Relaxed structures from a DFT study of SiMe3(NMe2) adsorbed on Si0.5Ge0.5(100)-(2×1), with one Cl on each dimer atom

They can include metastable forms and reference structures, such as a clean host or a free molecule. Learned potentials proposed many of the starting structures, and made any amorphous part.

A slab (C5Cl8Ge28H31NSi29), relaxed in r2SCAN+rVV10 with the first 32 atoms held:
102
Lattice="11.0667 0 0 0 11.0667 0 0 0 32" pbc="T T F"
H 3.596 0.844 5.008
H 9.13 0.837 5.006
H 4.705 1.918 5.013
H 10.255 1.961 5.027
H 0.814 3.579 5.035
H 6.37 3.603 5.013
H 1.926 4.693 5.019
H 7.489 4.716 5.039
H 9.122 6.337 5.039
H 3.593 6.367 5
H 4.722 7.495 5.027
H 10.248 7.492 5.04
H 0.82 9.111 5.042
H 6.348 9.117 5.04
H 1.931 10.231 5.012
H 7.464 10.232 5.009
Ge 2.767 0 5.954
Ge 8.3 0 5.954
Si 0 2.767 5.954
Ge 5.533 2.767 5.954
Ge 2.767 5.533 5.954
Si 8.3 5.533 5.954
Si 0 8.3 5.954
Si 5.533 8.3 5.954
Si 1.383 1.383 7.337
Ge 6.917 1.383 7.337
Si 4.15 4.15 7.337
Ge 9.683 4.15 7.337
Si 1.383 6.917 7.337
Si 6.917 6.917 7.337
Ge 4.15 9.683 7.337
Ge 9.683 9.683 7.337
Si 2.724 2.805 8.667
Si 0.047 5.514 8.696
Ge 5.536 5.533 8.718
Ge 2.752 8.281 8.735
Si 8.258 8.301 8.682
Si 5.546 11.048 8.708
Ge 0 0.044 8.757
Ge 8.33 2.744 8.779
Ge 4.114 1.382 9.985
Ge 9.66 6.896 9.986
Si 1.364 4.126 10.119
Si 6.937 4.164 10.063
Si 1.399 9.702 10.059
Si 9.713 1.402 10.216
Ge 4.161 6.924 10.208
Ge 6.904 9.666 10.155
Ge 5.535 2.773 11.367
Si 8.281 5.541 11.374
Ge 11.052 8.322 11.364
Si 2.768 11.057 11.373
Si 0.031 2.768 11.565
Ge 2.725 5.492 11.587
Si 5.536 8.309 11.626
Ge 8.335 11.062 11.613
Si 1.431 1.297 12.821
Si 6.965 6.847 12.84
Si 4.103 9.77 12.845
Ge 6.831 1.416 12.93
Ge 4.218 4.102 12.927
Ge 9.651 4.228 12.866
Ge 1.29 6.962 12.916
Si 9.77 9.629 12.893
Si 5.01 0.449 14.129
Ge 3.266 2.186 14.104
Ge 7.749 3.334 14.129
Si 6.03 5.103 14.12
Si 10.543 6.04 14.148
Ge 8.806 7.781 14.083
Ge 2.246 8.879 14.085
Si 0.479 10.608 14.076
Cl 11.049 0.068 15.994
Cl 5.567 5.619 16.047
Cl 2.708 2.694 16.133
Cl 11.008 5.555 16.08
Cl 8.238 8.32 16.106
Cl 2.771 8.387 16.128
Cl 5.482 11.015 16.058
Cl 8.24 2.868 16.187
H 2.815 5.485 17.459
H 5.172 3.295 18.128
H 5.708 8.137 18.086
H 7.436 6.444 18.362
C 2.638 5.494 18.537
H 1.889 4.727 18.757
H 2.194 6.458 18.794
H 4.105 7.861 18.775
C 5.169 7.672 18.922
N 5.436 6.249 18.968
H 7.034 4.893 19.103
C 4.808 3.405 19.152
C 6.846 5.966 19.154
H 3.988 2.695 19.287
Si 4.205 5.14 19.494
H 5.609 3.106 19.832
H 5.482 8.188 19.843
H 7.227 6.339 20.118
C 3.832 5.312 21.323
H 3.057 4.61 21.642
H 3.479 6.319 21.562
H 4.721 5.121 21.929

A slab (C5Cl8Ge28H31NSi29), relaxed in r2SCAN+rVV10 with the first 32 atoms held:
102
Lattice="11.0667 0 0 0 11.0667 0 0 0 32" pbc="T T F"
H 3.596 0.844 5.008
H 9.13 0.837 5.006
H 4.705 1.918 5.013
H 10.255 1.961 5.027
H 0.814 3.579 5.035
H 6.37 3.603 5.013
H 1.926 4.693 5.019
H 7.489 4.716 5.039
H 9.122 6.337 5.039
H 3.593 6.367 5
H 4.722 7.495 5.027
H 10.248 7.492 5.04
H 0.82 9.111 5.042
H 6.348 9.117 5.04
H 1.931 10.231 5.012
H 7.464 10.232 5.009
Ge 2.767 0 5.954
Ge 8.3 0 5.954
Si 0 2.767 5.954
Ge 5.533 2.767 5.954
Ge 2.767 5.533 5.954
Si 8.3 5.533 5.954
Si 0 8.3 5.954
Si 5.533 8.3 5.954
Si 1.383 1.383 7.337
Ge 6.917 1.383 7.337
Si 4.15 4.15 7.337
Ge 9.683 4.15 7.337
Si 1.383 6.917 7.337
Si 6.917 6.917 7.337
Ge 4.15 9.683 7.337
Ge 9.683 9.683 7.337
Si 2.725 2.804 8.667
Si 0.046 5.514 8.696
Ge 5.537 5.533 8.718
Ge 2.752 8.281 8.735
Si 8.259 8.301 8.682
Si 5.546 11.047 8.708
Ge 0.001 0.044 8.757
Ge 8.331 2.744 8.78
Ge 4.114 1.381 9.984
Ge 9.659 6.896 9.987
Si 1.364 4.126 10.119
Si 6.938 4.163 10.062
Si 1.4 9.702 10.059
Si 9.714 1.402 10.216
Ge 4.163 6.924 10.208
Ge 6.905 9.666 10.156
Ge 5.537 2.771 11.365
Si 8.28 5.541 11.376
Ge 11.053 8.321 11.365
Si 2.769 11.057 11.375
Si 0.033 2.768 11.566
Ge 2.727 5.492 11.585
Si 5.537 8.309 11.628
Ge 8.336 11.062 11.614
Si 1.433 1.298 12.822
Si 6.967 6.847 12.845
Si 4.105 9.771 12.847
Ge 6.833 1.417 12.93
Ge 4.22 4.102 12.922
Ge 9.653 4.229 12.866
Ge 1.294 6.963 12.917
Si 9.774 9.63 12.894
Si 5.011 0.451 14.13
Ge 3.268 2.191 14.104
Ge 7.752 3.335 14.13
Si 6.029 5.1 14.12
Si 10.548 6.039 14.15
Ge 8.811 7.781 14.083
Ge 2.25 8.878 14.089
Si 0.482 10.608 14.078
Cl 11.051 0.07 15.995
Cl 5.544 5.589 16.049
Cl 2.708 2.71 16.133
Cl 11.005 5.555 16.086
Cl 8.25 8.32 16.104
Cl 2.768 8.374 16.131
Cl 5.482 11.008 16.056
Cl 8.25 2.873 16.187
H 5.585 8.259 17.59
H 2.961 5.352 18.069
H 7.795 5.851 18.094
H 4.623 3.604 18.293
C 5.621 8.386 18.674
H 3.26 6.94 18.782
C 3.432 5.871 18.914
H 6.408 9.112 18.899
H 6.18 3.956 19.046
N 4.851 5.582 18.958
H 4.675 8.829 18.993
C 5.111 4.162 19.102
C 7.707 6.171 19.135
H 8.424 6.981 19.292
Si 5.982 6.768 19.538
H 8.015 5.34 19.773
H 2.908 5.552 19.829
H 4.73 3.759 20.054
C 5.848 7.035 21.39
H 4.851 7.385 21.67
H 6.567 7.78 21.74
H 6.04 6.11 21.939

A slab (C5Cl8Ge28H31NSi29), relaxed in r2SCAN+rVV10 with the first 32 atoms held:
102
Lattice="11.0667 0 0 0 11.0667 0 0 0 32" pbc="T T F"
H 3.596 0.844 5.008
H 9.13 0.837 5.006
H 4.705 1.918 5.013
H 10.255 1.961 5.027
H 0.814 3.579 5.035
H 6.37 3.603 5.013
H 1.926 4.693 5.019
H 7.489 4.716 5.039
H 9.122 6.337 5.039
H 3.593 6.367 5
H 4.722 7.495 5.027
H 10.248 7.492 5.04
H 0.82 9.111 5.042
H 6.348 9.117 5.04
H 1.931 10.231 5.012
H 7.464 10.232 5.009
Ge 2.767 0 5.954
Ge 8.3 0 5.954
Si 0 2.767 5.954
Ge 5.533 2.767 5.954
Ge 2.767 5.533 5.954
Si 8.3 5.533 5.954
Si 0 8.3 5.954
Si 5.533 8.3 5.954
Si 1.383 1.383 7.337
Ge 6.917 1.383 7.337
Si 4.15 4.15 7.337
Ge 9.683 4.15 7.337
Si 1.383 6.917 7.337
Si 6.917 6.917 7.337
Ge 4.15 9.683 7.337
Ge 9.683 9.683 7.337
Si 2.724 2.805 8.668
Si 0.046 5.514 8.697
Ge 5.537 5.533 8.717
Ge 2.753 8.28 8.734
Si 8.259 8.301 8.683
Si 5.546 11.048 8.709
Ge 0.002 0.044 8.757
Ge 8.331 2.743 8.778
Ge 4.114 1.382 9.987
Ge 9.661 6.897 9.989
Si 1.365 4.127 10.121
Si 6.938 4.163 10.059
Si 1.401 9.701 10.058
Si 9.715 1.401 10.214
Ge 4.162 6.922 10.207
Ge 6.904 9.666 10.156
Ge 5.537 2.775 11.366
Si 8.279 5.539 11.373
Ge 11.056 8.323 11.365
Si 2.769 11.056 11.376
Si 0.033 2.767 11.566
Ge 2.727 5.493 11.59
Si 5.535 8.306 11.626
Ge 8.338 11.062 11.611
Si 1.434 1.297 12.824
Si 6.97 6.849 12.838
Si 4.103 9.767 12.847
Ge 6.835 1.419 12.924
Ge 4.217 4.099 12.931
Ge 9.654 4.231 12.864
Ge 1.294 6.965 12.921
Si 9.769 9.627 12.89
Si 5.018 0.444 14.123
Ge 3.272 2.181 14.112
Ge 7.757 3.332 14.132
Si 6.035 5.102 14.115
Si 10.537 6.049 14.142
Ge 8.802 7.788 14.088
Ge 2.245 8.882 14.096
Si 0.476 10.609 14.073
Cl 11.04 0.072 15.99
Cl 5.546 5.641 16.033
Cl 5.515 10.985 16.04
Cl 2.723 2.682 16.145
Cl 10.989 5.565 16.081
Cl 8.265 8.286 16.127
Cl 8.252 2.849 16.182
Cl 2.741 8.415 16.153
H 8.36 10.997 17.548
H 10.598 8.642 18.028
H 5.784 8.114 18.118
H 7.468 6.357 18.361
C 8.421 0.08 18.628
H 9.207 0.817 18.817
H 6.076 9.695 18.85
H 7.481 0.526 18.959
N 7.674 8.343 19.007
C 6.254 8.626 18.968
H 9.016 6.733 19.116
C 10.534 8.958 19.071
C 7.945 6.929 19.167
H 0.186 9.769 19.216
Si 8.819 9.551 19.516
H 10.862 8.126 19.699
H 5.736 8.294 19.881
H 7.565 6.534 20.121
C 8.741 9.853 21.365
H 7.749 10.195 21.672
H 9.462 10.613 21.678
H 8.963 8.94 21.923

A slab (C5Cl8Ge28H31NSi29), relaxed in r2SCAN+rVV10 with the first 32 atoms held:
102
Lattice="11.0667 0 0 0 11.0667 0 0 0 32" pbc="T T F"
H 3.596 0.844 5.008
H 9.13 0.837 5.006
H 4.705 1.918 5.013
H 10.255 1.961 5.027
H 0.814 3.579 5.035
H 6.37 3.603 5.013
H 1.926 4.693 5.019
H 7.489 4.716 5.039
H 9.122 6.337 5.039
H 3.593 6.367 5
H 4.722 7.495 5.027
H 10.248 7.492 5.04
H 0.82 9.111 5.042
H 6.348 9.117 5.04
H 1.931 10.231 5.012
H 7.464 10.232 5.009
Ge 2.767 0 5.954
Ge 8.3 0 5.954
Si 0 2.767 5.954
Ge 5.533 2.767 5.954
Ge 2.767 5.533 5.954
Si 8.3 5.533 5.954
Si 0 8.3 5.954
Si 5.533 8.3 5.954
Si 1.383 1.383 7.337
Ge 6.917 1.383 7.337
Si 4.15 4.15 7.337
Ge 9.683 4.15 7.337
Si 1.383 6.917 7.337
Si 6.917 6.917 7.337
Ge 4.15 9.683 7.337
Ge 9.683 9.683 7.337
Si 2.724 2.805 8.668
Si 0.046 5.514 8.697
Ge 5.536 5.533 8.717
Ge 2.753 8.281 8.734
Si 8.258 8.301 8.683
Si 5.545 11.048 8.709
Ge 0.001 0.044 8.757
Ge 8.331 2.743 8.779
Ge 4.114 1.383 9.987
Ge 9.66 6.897 9.989
Si 1.364 4.127 10.121
Si 6.938 4.164 10.06
Si 1.401 9.701 10.057
Si 9.714 1.402 10.214
Ge 4.162 6.922 10.208
Ge 6.902 9.665 10.156
Ge 5.537 2.776 11.367
Si 8.278 5.54 11.376
Ge 11.056 8.322 11.364
Si 2.768 11.057 11.375
Si 0.032 2.767 11.566
Ge 2.726 5.493 11.591
Si 5.534 8.306 11.628
Ge 8.337 11.062 11.609
Si 1.432 1.297 12.824
Si 6.968 6.849 12.844
Si 4.1 9.767 12.847
Ge 6.834 1.417 12.924
Ge 4.216 4.099 12.933
Ge 9.652 4.229 12.866
Ge 1.292 6.963 12.922
Si 9.768 9.626 12.887
Si 5.016 0.445 14.122
Ge 3.269 2.181 14.111
Ge 7.757 3.328 14.134
Si 6.036 5.098 14.119
Si 10.535 6.047 14.144
Ge 8.802 7.789 14.09
Ge 2.241 8.883 14.094
Si 0.472 10.609 14.073
Cl 11.033 0.075 15.99
Cl 5.556 5.635 16.038
Cl 5.515 10.996 16.04
Cl 2.721 2.682 16.145
Cl 10.983 5.561 16.084
Cl 8.289 8.318 16.128
Cl 2.749 8.414 16.146
Cl 8.251 2.857 16.19
H 5.59 8.285 17.576
H 8.509 10.882 18.02
H 7.94 6.067 18.171
H 10.244 9.191 18.315
C 5.448 8.291 18.658
H 6.93 10.641 18.775
H 4.704 7.527 18.901
H 5.014 9.255 18.934
C 7.998 10.451 18.891
N 8.262 9.03 18.982
H 9.856 7.673 19.125
C 9.674 8.748 19.14
C 7.617 6.186 19.208
H 6.795 5.487 19.381
Si 7.045 7.93 19.56
H 8.345 10.999 19.781
H 8.44 5.88 19.858
H 10.082 9.155 20.078
C 6.747 8.12 21.402
H 6.419 9.133 21.646
H 5.974 7.432 21.755
H 7.655 7.918 21.975
